Relaxed structures from a DFT study of Sn on Al's site in YAl3N4 (Cm)

They can include metastable forms and reference structures, such as a clean host or a free molecule. Learned potentials proposed many of the starting structures, and made any amorphous part.

A periodic cell (Al26N36SnY9, charge +1), relaxed in r2SCAN:
72
Lattice="0 -9.8123 0 9.1326 0 5.0285 -8.6343 -4.9061 5.0669" pbc="T T T"
N 0.146 -4.908 1.338
N 0.142 -8.179 1.363
N 0.143 -1.636 1.361
Al 1.879 -8.152 2.034
Al 1.879 -1.658 2.032
Al 1.856 -4.905 2.065
Al -1.391 -8.144 2.399
Al -1.343 -4.91 2.44
Al -1.389 -1.677 2.399
N -1.339 -9.817 3.366
N 4.725 -8.181 3.397
N -1.22 -6.548 3.426
N 4.711 -4.909 3.42
N -1.22 -3.273 3.426
N 4.726 -1.637 3.398
N -4.689 -9.81 3.931
N 1.365 -8.06 3.918
N 1.285 -4.904 3.935
N 1.364 -1.748 3.916
N -4.633 -6.535 3.963
N -4.632 -3.272 3.962
Al 6.326 -8.18 4.436
Al 6.326 -1.627 4.436
Al -5.53 -11.463 4.472
Sn 0.402 -9.812 4.504
Al -5.53 -8.159 4.471
Al 0.387 -6.494 4.462
Al -5.523 -4.904 4.466
Al 6.316 -4.904 4.461
Al 0.386 -3.316 4.462
Y -2.796 -9.814 5.045
Y 3.279 -8.16 5.04
Y -2.705 -6.541 5.047
Y 3.21 -4.907 5.028
Y -2.705 -3.27 5.047
Y 3.279 -1.656 5.039
Y -8.621 -4.906 5.069
N -2.557 -11.435 6.386
N 3.33 -9.815 6.366
N -2.558 -8.189 6.385
N 3.353 -6.53 6.391
N -2.557 -4.906 6.39
N 3.354 -3.285 6.39
N -5.803 -11.439 6.503
N -5.804 -8.185 6.502
N 5.992 -8.173 6.471
N 0.099 -6.543 6.497
N -5.822 -4.905 6.514
N 6.026 -4.906 6.495
N 0.099 -3.266 6.497
N 5.994 -1.638 6.471
N 0.103 -9.81 6.645
Al 5.043 -9.812 7.109
Al 5.053 -6.525 7.127
Al -0.858 -4.905 7.134
Al 5.054 -3.286 7.126
Al -0.882 -11.473 7.168
Al -0.882 -8.148 7.167
Al -4.038 -11.447 7.501
Al -4.038 -8.183 7.501
Al 1.867 -6.539 7.491
Al -4.043 -4.909 7.49
Al 1.868 -3.28 7.49
Al 1.927 -9.816 7.556
N 1.996 -11.469 8.485
N 1.995 -8.163 8.485
N 1.992 -4.909 8.477
N -1.434 -11.449 9.016
N -1.434 -8.172 9.016
N -1.415 -4.903 9.003
Y 0.501 -11.453 10.092
Y 0.5 -8.175 10.093

A periodic cell (Al26N36SnY9, charge -1), relaxed in r2SCAN:
72
Lattice="0 -9.8123 0 9.1326 0 5.0285 -8.6343 -4.9061 5.0669" pbc="T T T"
Y -0.019 -9.812 0.092
N 0.135 -4.906 1.302
N 0.142 -8.144 1.408
N 0.138 -1.67 1.4
Al 1.89 -8.137 2.096
Al 1.84 -4.903 2.051
Al 1.882 -1.666 2.093
Al -1.511 -8.113 2.28
Al -1.514 -1.701 2.275
Al -1.336 -4.904 2.439
N -2.014 -9.813 2.776
N 4.713 -8.175 3.344
N 4.71 -1.636 3.347
N -1.231 -6.565 3.404
N 4.713 -4.907 3.437
N -1.234 -3.244 3.404
N 1.218 -4.898 3.908
N -4.659 -9.812 4.034
N 1.489 -8.026 3.965
N -4.607 -6.52 3.973
N -4.608 -3.294 3.971
N 1.464 -1.756 3.964
Al 6.308 -8.154 4.385
Al 0.4 -6.538 4.441
Al 0.396 -3.264 4.442
Al 6.305 -1.663 4.386
Al -5.481 -11.459 4.516
Al -5.482 -8.167 4.516
Al -5.53 -4.908 4.491
Al 6.315 -4.908 4.472
Sn 0.381 -9.791 4.621
Y -2.612 -9.811 4.927
Y 3.138 -4.917 4.978
Y -2.683 -13.072 5.061
Y 3.392 -8.171 5.135
Y -2.679 -6.56 5.061
Y 3.376 -1.647 5.127
N 5.882 -8.007 6.296
N 5.881 -1.812 6.296
N -2.531 -11.4 6.373
N -2.534 -8.228 6.377
N 3.306 -6.471 6.402
N -2.551 -4.91 6.385
N 3.302 -3.351 6.395
N -5.802 -11.434 6.523
N 3.451 -9.82 6.474
N -5.806 -8.186 6.525
N 0.093 -6.551 6.515
N -5.839 -4.904 6.511
N 6.03 -4.907 6.503
N 0.092 -3.263 6.514
N 0.22 -9.817 6.941
Al 5.019 -6.474 7.107
Al -0.856 -4.908 7.146
Al 5.014 -3.34 7.104
Al -0.849 -11.422 7.189
Al 5.266 -9.818 7.175
Al -0.85 -8.208 7.189
Al -4.028 -11.423 7.476
Al -4.031 -8.201 7.478
Al 1.857 -6.528 7.519
Al -4.062 -4.906 7.466
Al 1.857 -3.29 7.519
Al 2.013 -9.817 7.637
N 2.066 -11.508 8.538
N 2.067 -8.126 8.535
N 1.955 -4.909 8.537
N -1.433 -11.449 9.015
N -1.434 -8.178 9.013
N -1.419 -4.908 9.013
Y 0.513 -11.461 10.065
Y 0.513 -8.164 10.062

A periodic cell (Al26N36SnY9, charge -3), relaxed in r2SCAN:
72
Lattice="0 -9.8123 0 9.1326 0 5.0285 -8.6343 -4.9061 5.0669" pbc="T T T"
Y -0.028 -9.814 0.049
N 0.116 -4.908 1.247
N 0.142 -8.084 1.275
N 0.139 -1.733 1.268
Al 1.864 -8.091 2.019
Al 1.824 -4.904 2.001
Al 1.856 -1.718 2.018
Al -3.753 -9.817 2.204
Al -1.448 -8.101 2.249
Al -1.448 -1.72 2.248
Al -1.356 -4.908 2.388
N -1.863 -9.816 2.781
N 4.647 -8.192 3.387
N -1.255 -6.549 3.38
N 4.676 -4.909 3.434
N -1.258 -3.269 3.383
N 4.642 -1.622 3.39
N 1.473 -7.889 3.816
N 1.447 -1.897 3.814
N 1.186 -4.898 3.866
N 7.168 -9.812 3.969
N 7.077 -6.588 4.006
N -4.58 -6.508 3.967
N -4.583 -3.303 3.962
N 7.072 -3.223 4.002
N -4.496 -9.812 4.119
Al 0.382 -6.528 4.36
Al 0.378 -3.274 4.364
Al -5.414 -11.427 4.5
Al -5.414 -8.197 4.505
Al 6.234 -8.177 4.457
Al -5.515 -4.906 4.482
Al 6.265 -4.906 4.49
Al 6.23 -1.636 4.458
Sn 0.68 -9.794 4.825
Y -2.421 -9.815 4.945
Y 3.099 -4.912 4.956
Y -2.675 -13.067 5.061
Y 3.248 -11.371 5.15
Y -2.668 -6.559 5.061
Y 3.261 -8.258 5.157
N -2.562 -11.405 6.392
N -2.567 -8.222 6.392
N 5.937 -8.009 6.362
N 3.31 -6.482 6.368
N -2.584 -4.908 6.401
N 3.308 -3.336 6.359
N 5.94 -1.809 6.362
N -5.785 -11.42 6.478
N -5.786 -8.202 6.482
N -5.859 -4.905 6.473
N 6.003 -4.907 6.495
N 0.072 -13.064 6.562
N 3.657 -9.818 6.597
N 0.073 -6.557 6.564
Al 5.019 -6.495 7.092
Al 5.017 -3.32 7.088
Al -0.886 -4.906 7.176
Al -0.926 -11.409 7.275
Al -0.929 -8.216 7.27
Al -4.061 -11.434 7.492
N 0.084 -9.812 7.517
Al -4.063 -8.195 7.494
Al 1.882 -6.533 7.515
Al -4.112 -4.908 7.482
Al 1.883 -3.286 7.51
Al 2.018 -9.814 7.56
N 2.16 -11.509 8.5
N 2.161 -8.123 8.504
N 1.978 -4.908 8.518
Y 0.491 -11.399 9.909
Y 0.486 -8.229 9.905

A periodic cell (Al26N36SnY9, atomic moments summing to 0.7 μB), relaxed in r2SCAN:
72
Lattice="0 -9.8123 0 9.1326 0 5.0285 -8.6343 -4.9061 5.0669" pbc="T T T"
Y 0.013 -0.001 0.009
N 0.15 -8.143 1.319
N 0.148 -4.908 1.313
N 0.15 -1.671 1.32
Al 1.878 -8.14 2.025
Al 1.876 -1.671 2.026
Al 1.852 -4.906 2.053
Al -1.41 -8.123 2.329
Al -1.409 -1.689 2.331
Al -1.337 -4.907 2.424
N -1.441 -9.812 3.149
N 4.7 -8.184 3.394
N -1.222 -6.549 3.405
N 4.7 -4.907 3.431
N -1.223 -3.264 3.405
N 4.7 -1.628 3.395
N 1.377 -8.06 3.881
N 1.26 -4.903 3.923
N 1.371 -1.743 3.884
N -4.631 -9.811 3.961
N 7.158 -6.563 3.981
N -4.602 -6.529 3.966
N -4.602 -3.284 3.966
N 7.159 -3.249 3.981
Al 6.299 -8.187 4.44
Al 0.392 -6.519 4.437
Al 0.391 -3.292 4.438
Al 6.298 -1.625 4.439
Al -5.485 -11.464 4.495
Sn 0.31 -9.807 4.499
Al -5.486 -8.16 4.495
Al -5.509 -4.907 4.469
Al 6.298 -4.907 4.475
Y -2.693 -9.812 5.015
Y 3.177 -4.91 5.016
Y 3.261 -8.172 5.061
Y -2.679 -6.553 5.058
Y -2.68 -3.264 5.058
Y 3.258 -1.643 5.06
N -2.554 -11.427 6.394
N 3.344 -9.815 6.402
N -2.555 -8.2 6.396
N 5.958 -8.149 6.437
N 3.346 -6.52 6.381
N -2.558 -4.908 6.393
N 3.344 -3.298 6.38
N 5.959 -1.665 6.437
N -5.789 -11.434 6.503
N -5.791 -8.19 6.504
N 0.098 -6.551 6.511
N -5.828 -4.907 6.494
N 6.021 -4.905 6.498
N 0.097 -3.262 6.511
N 0.127 -9.814 6.988
Al 5.077 -9.813 7.125
Al 5.046 -6.518 7.119
Al -0.859 -4.907 7.145
Al 5.044 -3.293 7.119
Al -0.886 -11.449 7.211
Al -0.886 -8.178 7.21
Al -4.039 -11.44 7.501
Al -4.04 -8.184 7.501
Al 1.879 -6.539 7.499
Al -4.059 -4.906 7.482
Al 1.879 -3.276 7.5
Al 1.95 -9.814 7.617
N 2.064 -11.493 8.519
N 2.064 -8.136 8.517
N 1.999 -4.908 8.484
N -1.423 -4.906 9.014
Y 0.497 -11.433 10.041
Y 0.498 -8.192 10.042

A periodic cell (Al26N36SnY9, charge +1), relaxed in r2SCAN:
72
Lattice="0 -9.8123 0 9.1326 0 5.0285 -8.6343 -4.9061 5.0669" pbc="T T T"
N 0.119 -8.177 1.32
N 0.162 -4.909 1.344
N 0.119 -1.64 1.32
Al 1.794 -8.141 2.081
Al 1.854 -4.906 2.09
Al 1.795 -1.671 2.081
Al -1.324 -4.911 2.439
Al -1.336 -8.183 2.451
Al -1.336 -1.64 2.451
N -1.209 -9.818 3.433
N -1.187 -6.546 3.419
N 4.727 -4.91 3.423
N -1.187 -3.276 3.42
N 4.733 -8.061 3.516
N 4.735 -1.761 3.515
N 1.28 -8.176 3.942
N 1.281 -1.634 3.941
N -4.615 -9.812 3.979
N -4.638 -6.534 3.969
N 1.3 -4.905 3.957
N -4.639 -3.278 3.97
Al -5.539 -4.907 4.427
Al -5.513 -11.445 4.48
Al 0.397 -9.812 4.463
Al -5.512 -8.18 4.48
Al 6.358 -8.144 4.517
Al 0.409 -6.535 4.466
Al 6.338 -4.906 4.457
Al 0.409 -3.276 4.467
Al 6.36 -1.669 4.517
Y -2.686 -6.569 4.995
Y 3.232 -4.908 5.038
Y -2.684 -3.25 4.995
Y 3.183 -11.465 5.08
Y -2.682 -9.817 5.058
Y 3.183 -8.166 5.079
N -2.458 -4.909 6.316
N -2.565 -11.469 6.398
N 3.371 -9.815 6.396
N -2.563 -8.163 6.398
N 3.362 -6.53 6.402
N 3.364 -3.288 6.404
N -5.817 -11.454 6.53
N 0.108 -9.813 6.505
N -5.816 -8.172 6.529
N 6.032 -8.174 6.516
N 0.125 -6.549 6.509
N -5.932 -4.906 6.476
N 6.034 -4.907 6.494
N 0.123 -3.265 6.509
N 6.033 -1.641 6.515
Al -0.853 -11.451 7.138
Al 5.073 -9.814 7.138
Al -0.852 -8.175 7.139
Al 5.07 -6.535 7.124
Al -0.789 -4.908 7.137
Al 5.071 -3.279 7.125
Al -4.05 -11.409 7.493
Al 1.879 -9.817 7.498
Al -4.048 -8.224 7.492
Al 1.876 -6.551 7.498
Sn -4.056 -4.91 7.524
Al 1.876 -3.273 7.497
N 2.017 -11.452 8.472
N 2.018 -8.184 8.473
N 1.973 -4.912 8.471
N -1.407 -11.44 9.011
N -1.405 -8.184 9.011
N -1.473 -4.906 8.992
Y 0.523 -11.437 10.079
Y 0.523 -8.193 10.08
Y 0.478 -4.908 10.078

A periodic cell (Al26N36SnY9, charge -1), relaxed in r2SCAN:
72
Lattice="0 -9.8123 0 9.1326 0 5.0285 -8.6343 -4.9061 5.0669" pbc="T T T"
N 0.044 -8.129 1.332
N 0.038 -1.705 1.328
N 0.151 -4.914 1.394
Al 1.768 -8.194 2.031
Al 1.762 -1.636 2.025
Al 1.862 -4.911 2.105
Al -1.366 -8.163 2.486
Al -1.365 -4.914 2.453
Al -1.369 -1.665 2.484
Sn 4.371 -9.808 2.691
N -1.209 -9.821 3.435
N 4.759 -4.908 3.391
N -1.243 -6.522 3.473
N -1.244 -3.306 3.475
N 4.875 -7.861 3.639
N 4.868 -1.945 3.626
N 1.237 -8.16 3.912
N -4.641 -6.529 3.942
N -4.644 -3.286 3.94
N 1.239 -1.655 3.908
N -4.638 -9.813 3.959
N 7.227 -9.809 4.008
N 1.317 -4.907 3.975
Al -5.611 -4.91 4.349
Al -5.512 -11.46 4.447
Al 0.399 -9.814 4.444
Al -5.514 -8.166 4.448
Al 6.365 -4.905 4.43
Al 0.385 -6.529 4.468
Al 0.385 -3.286 4.467
Al 6.436 -8.109 4.565
Al 6.431 -1.698 4.559
Y -2.702 -9.813 5.023
Y -8.563 -8.228 5.049
Y 3.201 -8.184 4.974
Y 3.284 -4.908 5.022
Y 3.2 -1.625 4.972
Y -8.557 -11.416 5.054
Y -2.736 -6.512 5.078
Y -8.533 -4.914 5.1
Y -2.738 -3.299 5.078
N -6.24 -4.92 6.168
N -2.546 -11.445 6.37
N 3.386 -9.812 6.356
N -2.547 -8.179 6.368
N 3.342 -6.554 6.367
N 3.341 -3.259 6.36
N -5.818 -11.469 6.512
N 0.127 -9.812 6.477
N -5.82 -8.167 6.512
N 0.069 -6.545 6.489
N -2.601 -4.904 6.492
N 6.01 -4.907 6.469
N 0.071 -3.263 6.487
N 6.042 -8.168 6.558
N 6.036 -1.646 6.555
Al -0.84 -11.435 7.125
Al 5.066 -9.813 7.115
Al -0.842 -8.185 7.123
Al 5.042 -6.554 7.108
Al 5.041 -3.262 7.105
Al -0.859 -4.903 7.204
Al 1.841 -6.55 7.429
Al 1.841 -3.266 7.426
Al -4.006 -11.399 7.507
Al 1.905 -9.815 7.456
Al -4.009 -8.231 7.503
N 1.916 -4.907 8.339
N 2.025 -11.453 8.433
N 2.022 -8.177 8.434
N -1.313 -11.396 9.002
N -1.321 -8.22 8.999

A periodic cell (Al26N36SnY9, charge -3), relaxed in r2SCAN:
72
Lattice="0 -9.8123 0 9.1326 0 5.0285 -8.6343 -4.9061 5.0669" pbc="T T T"
N -0.032 -8.11 1.285
N -0.018 -1.679 1.3
N 0.109 -4.902 1.445
Al 1.656 -8.182 2.061
Al 1.671 -1.594 2.082
Al 1.818 -4.902 2.17
Al -1.437 -8.174 2.446
Sn 4.251 -9.846 2.497
Al -1.443 -4.903 2.486
Al -1.428 -1.634 2.459
N -1.261 -9.805 3.414
N -1.424 -6.588 3.401
N 4.726 -4.925 3.41
N -1.424 -3.224 3.41
N 4.809 -7.923 3.562
N 4.817 -1.959 3.621
N 1.116 -8.119 3.925
N 1.099 -1.693 3.939
N -4.59 -9.808 3.979
N -4.655 -6.52 3.966
N 1.284 -4.904 4.011
N -4.656 -3.281 3.97
Al 0.346 -9.81 4.435
Al -5.628 -4.901 4.4
Al -5.484 -11.443 4.516
Al -5.479 -8.176 4.516
Al 6.383 -8.155 4.475
Al 6.332 -4.912 4.458
Al 6.391 -1.687 4.496
Al 0.151 -6.373 4.612
Al 0.148 -3.439 4.612
Y 3.116 -8.19 4.917
Y 3.103 -1.626 4.927
Y -8.602 -11.378 5.069
Y -2.669 -9.817 5.056
Y -8.577 -8.225 5.084
Y -8.57 -4.899 5.065
Y 3.247 -4.902 5.08
Y -2.763 -6.41 5.202
Y -2.771 -3.425 5.208
N -1.173 -4.913 5.449
N -6.418 -4.881 6.134
N 3.337 -9.812 6.341
N -2.519 -11.483 6.387
N -2.515 -8.157 6.4
N 3.409 -6.594 6.36
N 3.405 -3.223 6.374
N -5.839 -11.453 6.546
N 0.116 -9.818 6.53
N -5.835 -8.166 6.549
N 6.01 -8.214 6.48
N 5.987 -4.905 6.455
N 6.018 -1.601 6.497
N 0.277 -12.921 6.663
N 0.284 -6.718 6.657
Al 5.034 -9.813 7.083
Al 5.087 -6.573 7.123
Al -0.459 -4.917 7.126
Al 5.087 -3.234 7.129
Al -0.805 -11.435 7.165
Al -0.797 -8.203 7.172
Al 1.966 -13.001 7.504
Al -4.02 -11.408 7.511
Al 1.916 -9.812 7.495
Al -4.016 -8.24 7.522
Al 1.973 -6.627 7.499
N 1.937 -4.91 8.319
N 2.074 -11.404 8.536
N 2.081 -8.22 8.533
N -1.41 -4.921 8.888
N -1.364 -11.407 9.022
N -1.339 -8.243 9.033

A periodic cell (Al26N36SnY9, charge -2, atomic moments summing to 0.7 μB), relaxed in r2SCAN:
72
Lattice="0 -9.8123 0 9.1326 0 5.0285 -8.6343 -4.9061 5.0669" pbc="T T T"
N -0.004 -8.132 1.281
N -0.005 -1.682 1.284
N 0.113 -4.909 1.418
Al 1.659 -8.157 2.085
Al 1.659 -1.655 2.087
Al 1.817 -4.908 2.152
Al -1.429 -8.186 2.43
Al -1.429 -1.629 2.434
Al -1.425 -4.907 2.472
N -1.258 -9.812 3.404
N -1.397 -6.6 3.38
N 4.705 -4.912 3.418
N -1.395 -3.216 3.381
N 4.764 -7.974 3.536
N 4.762 -1.85 3.541
N 1.137 -8.126 3.938
N 1.136 -1.685 3.939
N -4.584 -9.811 3.987
N -4.654 -6.526 3.98
N 1.284 -4.906 3.992
N -4.654 -3.285 3.982
Al 0.351 -9.812 4.431
Al -5.594 -4.907 4.448
Al -5.484 -11.44 4.526
Al -5.484 -8.185 4.526
Al 6.36 -8.157 4.472
Al 6.31 -4.909 4.465
Al 6.359 -1.663 4.474
Al 0.166 -6.37 4.603
Al 0.165 -3.447 4.602
Y 3.109 -8.182 4.968
Y 3.106 -1.633 4.97
Y -8.62 -11.395 5.059
Y -2.659 -9.816 5.063
Y -8.619 -8.231 5.062
Y -8.591 -4.908 5.057
Y 3.223 -4.908 5.08
Y -2.736 -6.422 5.153
Y -2.737 -3.401 5.154
N -1.165 -4.91 5.419
N -6.313 -4.907 6.295
N -2.531 -11.49 6.396
N 3.332 -9.813 6.357
N -2.531 -8.144 6.4
N 3.404 -6.584 6.378
N 3.402 -3.233 6.379
N 0.104 -9.815 6.536
N 6.003 -8.214 6.469
N 5.988 -4.907 6.465
N 6.002 -1.603 6.474
N -5.842 -11.457 6.551
N -5.842 -8.172 6.552
N 0.283 -12.932 6.675
N 0.284 -6.7 6.673
Al 5.032 -9.813 7.095
Al 5.089 -6.567 7.131
Al -0.482 -4.911 7.105
Al 5.086 -3.245 7.132
Al -0.816 -11.44 7.169
Al -0.815 -8.19 7.17
Al 1.973 -13.01 7.533
Al -4.038 -11.405 7.506
Al 1.905 -9.813 7.508
Al -4.04 -8.228 7.507
Al 1.975 -6.619 7.532
Sn -4.262 -4.911 7.465
N 1.977 -4.909 8.393
N 2.073 -11.404 8.545
N 2.073 -8.222 8.546
N -1.422 -4.912 8.88
N -1.401 -11.413 9.026
N -1.4 -8.219 9.028

A periodic cell (Al26N36SnY9, atomic moments summing to 0.7 μB), relaxed in r2SCAN:
72
Lattice="0 -9.8123 0 9.1326 0 5.0285 -8.6343 -4.9061 5.0669" pbc="T T T"
N 0.077 -8.145 1.323
N 0.076 -1.675 1.323
N 0.149 -4.91 1.368
Al 1.769 -8.149 2.057
Al 1.852 -4.907 2.095
Al 1.769 -1.665 2.057
Al -1.352 -4.911 2.445
Al -1.358 -8.169 2.464
Al -1.358 -1.655 2.464
Sn 4.424 -9.817 2.594
N -1.204 -9.818 3.422
N -1.224 -6.532 3.449
N 4.739 -4.912 3.406
N -1.224 -3.292 3.45
N 4.812 -7.948 3.557
N 4.811 -1.876 3.559
N 1.257 -8.162 3.926
N 1.257 -1.649 3.926
N -4.633 -9.812 3.965
N 7.205 -9.812 3.981
N -4.639 -6.532 3.953
N 1.303 -4.905 3.965
N -4.64 -3.28 3.953
Al 0.399 -9.812 4.448
Al -5.57 -4.907 4.387
Al 6.346 -4.906 4.442
Al -5.516 -11.452 4.46
Al -5.516 -8.172 4.459
Al 6.396 -8.128 4.535
Al 0.391 -6.529 4.468
Al 0.39 -3.283 4.469
Al 6.396 -1.686 4.535
Y -8.591 -11.422 5.046
Y -2.693 -9.816 5.022
Y -8.59 -8.21 5.046
Y 3.195 -8.181 5.015
Y -2.716 -6.534 5.048
Y 3.253 -4.907 5.026
Y -2.717 -3.285 5.048
Y 3.194 -1.634 5.014
Y -8.586 -4.91 5.077
N -6.072 -4.907 6.327
N -2.557 -11.449 6.372
N 3.376 -9.814 6.376
N -2.557 -8.183 6.373
N 3.348 -6.546 6.376
N -2.564 -4.91 6.433
N 3.349 -3.268 6.376
N -5.822 -11.456 6.518
N 0.117 -9.813 6.486
N -5.822 -8.17 6.517
N 6.033 -8.17 6.531
N 0.085 -6.543 6.499
N 6.016 -4.907 6.478
N 0.086 -3.269 6.499
N 6.032 -1.644 6.531
Al -0.852 -11.441 7.125
Al 5.065 -9.813 7.122
Al -0.851 -8.185 7.125
Al 5.051 -6.545 7.114
Al 5.052 -3.269 7.113
Al -0.845 -4.907 7.178
Al -4.031 -11.394 7.487
Al 1.89 -9.816 7.473
Al -4.031 -8.24 7.487
Al 1.854 -6.551 7.458
Al 1.854 -3.27 7.458
N 2.016 -8.18 8.45
N 1.95 -4.91 8.405
N 2.016 -11.453 8.45
N -1.367 -11.418 9.001
N -1.366 -8.206 9.001

A periodic cell (Al26N36SnY9, charge +1), relaxed in r2SCAN:
72
Lattice="0 -9.8123 0 9.1326 0 5.0285 -8.6343 -4.9061 5.0669" pbc="T T T"
Y 0.032 -9.813 0.054
N 0.148 -4.907 1.343
N 0.142 -8.16 1.357
N 0.142 -1.655 1.357
Al 1.852 -8.165 2.078
Al 1.856 -4.906 2.074
Al 1.852 -1.646 2.078
Al -1.337 -4.91 2.447
Al -1.348 -8.181 2.453
Al -1.347 -1.64 2.453
N -1.221 -9.817 3.432
N 4.71 -8.186 3.427
N -1.222 -6.544 3.436
N 4.716 -4.91 3.416
N -1.222 -3.277 3.437
N 4.71 -1.634 3.428
N 1.288 -8.185 3.935
N -4.682 -6.538 3.945
N 1.272 -4.904 3.944
N -4.68 -3.272 3.945
N 1.288 -1.624 3.935
N -4.625 -9.811 3.976
N 7.172 -9.81 4.084
Al 0.397 -9.811 4.449
Al 0.409 -6.56 4.408
Al 0.409 -3.25 4.409
Al -5.527 -11.433 4.493
Al -5.527 -8.191 4.492
Al 6.289 -8.141 4.505
Al -5.545 -4.904 4.473
Al 6.315 -4.905 4.458
Al 6.29 -1.668 4.505
Y -2.753 -13.066 5.006
Y 3.205 -11.444 5.035
Y 3.205 -8.186 5.035
Y -2.754 -6.564 5.004
Y 3.21 -4.908 5.018
Y -2.699 -9.815 5.058
N -2.56 -11.468 6.393
N 3.357 -9.815 6.391
N -2.56 -8.16 6.392
N 3.374 -6.541 6.364
N -2.664 -4.909 6.351
N 3.375 -3.276 6.365
N 0.188 -12.971 6.471
N -5.813 -11.447 6.523
N 0.104 -9.812 6.506
N -5.813 -8.177 6.523
N 6.018 -8.17 6.511
N 0.188 -6.654 6.469
N -5.847 -4.905 6.504
N 6.033 -4.907 6.496
N 6.019 -1.643 6.511
Al -0.866 -11.405 7.138
Al 5.058 -9.813 7.136
Al -0.866 -8.22 7.137
Al 5.063 -6.534 7.112
Al 5.065 -3.278 7.112
Sn -0.8 -4.907 7.163
Al -4.044 -11.454 7.507
Al 1.877 -9.817 7.495
Al -4.044 -8.177 7.507
Al 1.948 -6.577 7.515
Al -4.107 -4.91 7.514
Al 1.949 -3.244 7.515
N 2.005 -11.438 8.49
N 2.005 -8.196 8.489
N 1.954 -4.911 8.455
N -1.434 -11.448 9.003
N -1.434 -8.173 9.003
Y 0.498 -11.445 10.089
Y 0.498 -8.183 10.089

A periodic cell (Al26N36SnY9, charge -1), relaxed in r2SCAN:
72
Lattice="0 -9.8123 0 9.1326 0 5.0285 -8.6343 -4.9061 5.0669" pbc="T T T"
N 0.062 -8.129 1.326
N 0.169 -4.908 1.343
N 0.061 -1.686 1.325
N 2.444 -9.812 1.603
Al 1.731 -8.149 2.118
Al 1.864 -4.906 2.09
Al 1.73 -1.664 2.116
Al 4.263 -9.811 2.415
Al -1.377 -8.171 2.451
Al -1.309 -4.908 2.461
Al -1.378 -1.642 2.451
N -1.234 -9.813 3.446
N 4.714 -8.222 3.425
N -1.205 -6.537 3.44
N 4.717 -4.907 3.412
N -1.208 -3.276 3.439
N 4.712 -1.589 3.425
N -4.608 -12.97 3.879
N -4.608 -6.656 3.879
N -4.589 -9.812 3.992
N 7.257 -9.813 4.008
N 1.254 -8.173 3.967
N 1.279 -4.905 3.963
N 1.253 -1.637 3.964
Al -5.483 -11.427 4.488
Al 0.387 -9.812 4.458
Al -5.483 -8.199 4.489
Al 6.327 -8.193 4.467
Al 0.406 -6.555 4.472
Al 6.324 -4.908 4.453
Al 0.405 -3.258 4.471
Al 6.324 -1.62 4.468
Al -5.292 -4.906 4.646
Y 3.192 -11.446 5.035
Y 3.196 -8.189 5.035
Y 3.218 -4.912 5.026
Y -2.685 -9.813 5.102
Y -2.725 -6.515 5.059
Y -8.484 -4.905 5.089
Y -2.723 -3.299 5.06
N -3.797 -4.906 5.822
N 3.434 -6.55 6.333
N 3.435 -3.273 6.334
N -2.528 -11.482 6.43
N 3.367 -9.818 6.39
N -2.529 -8.145 6.428
N 0.344 -12.908 6.515
N 0.12 -9.813 6.52
N 6.029 -8.198 6.479
N 0.342 -6.718 6.52
N 6.07 -4.908 6.488
N 6.033 -1.617 6.479
N -5.82 -11.46 6.551
N -5.819 -8.164 6.551
Sn -0.806 -4.908 6.964
Al -0.809 -11.427 7.145
Al 5.07 -9.814 7.139
Al -0.811 -8.2 7.146
Al 5.108 -6.565 7.106
Al 5.11 -3.251 7.106
Al -4.035 -11.48 7.516
Al 1.899 -9.815 7.508
Al -4.034 -8.146 7.516
Al 2.058 -6.562 7.559
Al 2.059 -3.256 7.56
N 2.045 -11.422 8.513
N 2.044 -8.21 8.514
N 2.158 -4.91 8.514
N -1.428 -11.451 9.006
N -1.431 -8.173 9.006
Y 0.503 -11.433 10.072
Y 0.5 -8.197 10.072

A periodic cell (Al26N36SnY9, charge -3), relaxed in r2SCAN:
72
Lattice="0 -9.8123 0 9.1326 0 5.0285 -8.6343 -4.9061 5.0669" pbc="T T T"
N 0.043 -1.615 1.234
N 0.049 -8.184 1.26
N 0.175 -4.905 1.313
N 2.532 -9.794 1.582
Al 1.731 -8.185 2.049
Al 1.726 -1.593 2.02
Al 1.875 -4.903 2.055
Al -1.385 -8.171 2.416
Al -1.315 -4.906 2.423
Al -1.38 -1.627 2.408
Al 4.289 -9.83 2.511
N -1.268 -9.801 3.434
N -1.183 -6.53 3.387
N 4.711 -4.914 3.401
N -1.201 -3.267 3.367
N 4.629 -8.167 3.476
N 4.569 -1.669 3.524
N 1.219 -1.572 3.812
N 1.238 -8.172 3.879
N 1.328 -4.886 3.915
N -4.525 -12.995 3.974
N -4.615 -9.83 3.985
N -4.494 -6.673 3.965
N 6.925 -9.852 4.298
Al 0.366 -9.792 4.386
Al 0.422 -6.541 4.416
Al 6.325 -4.918 4.441
Al 0.418 -3.213 4.361
Al -5.466 -11.467 4.493
Al -5.454 -8.187 4.496
Al 6.234 -8.199 4.536
Al 6.196 -1.655 4.574
Al -5.222 -4.923 4.752
Y 3.251 -4.926 5.045
Y 3.001 -11.516 5.118
Y -2.716 -9.8 5.089
Y 3.108 -8.186 5.066
Y -2.57 -6.474 5.145
Y -2.592 -3.339 5.127
N -3.69 -4.922 5.945
N 0.523 -12.638 6.237
N -2.521 -11.464 6.431
N 3.359 -9.84 6.382
N 0.397 -6.823 6.386
N 3.451 -6.558 6.372
N 3.449 -3.333 6.406
N -5.825 -11.457 6.521
N 0.132 -9.775 6.527
N -5.832 -8.163 6.51
N -2.545 -8.151 6.458
N 6.067 -4.924 6.488
N 5.996 -8.166 6.551
N 5.991 -1.677 6.575
Sn -0.56 -4.799 7.002
Al -0.765 -11.404 7.089
Al 5.068 -9.833 7.13
Al -0.807 -8.188 7.137
Al 5.116 -6.566 7.173
Al 5.107 -3.281 7.186
Al -4.049 -11.485 7.512
Al 1.912 -9.824 7.529
Al -4.076 -8.141 7.526
Al 2.045 -6.547 7.563
Al 1.991 -3.326 7.559
N 2.055 -11.459 8.511
N 2.067 -8.206 8.512
N 2.307 -4.957 8.607
N -1.435 -11.467 8.994
N -1.448 -8.173 9.022
Y 0.465 -4.885 9.901
Y 0.497 -11.441 10.053
Y 0.502 -8.181 10.055
